Relaxed crystal structures

BaNd2MgO5 (Immm), relaxed in r2SCAN:
{"group": "Immm", "cell": {"a": 3.838, "b": 5.958, "c": 11.754}, "sites": [["Ba", "2a", 0, 0, 0], ["Nd", "4j", 0.5, 0, 0.2956], ["Mg", "2c", 0.5, 0.5, 0], ["O", "2d", 0.5, 0, 0.5], ["O", "8l", 0, 0.2402, 0.3562]]}

BaPtO3 (P63mc), relaxed in r2SCAN:
{"group": "P6_3mc", "cell": {"a": 5.704, "c": 5.557}, "sites": [["Ba", "2b", "1/3", "2/3", 0.651], ["Pt", "2a", 0, 0, 0.0234], ["O", "6c", 0.1503, 0.3006, 0.2749]]}

BaSrPt2O6 (P3m1), relaxed in r2SCAN:
{"group": "P3m1", "cell": {"a": 5.616, "c": 5.55}, "sites": [["Ba", "1b", "1/3", "2/3", 0.655], ["Sr", "1c", "2/3", "1/3", 0.1225], ["Pt", "1a", 0, 0, 0.0308], ["Pt", "1a", 0, 0, 0.53], ["O", "3d", 0.1519, 0.3038, 0.2805], ["O", "3d", 0.847, 0.694, 0.7842]]}
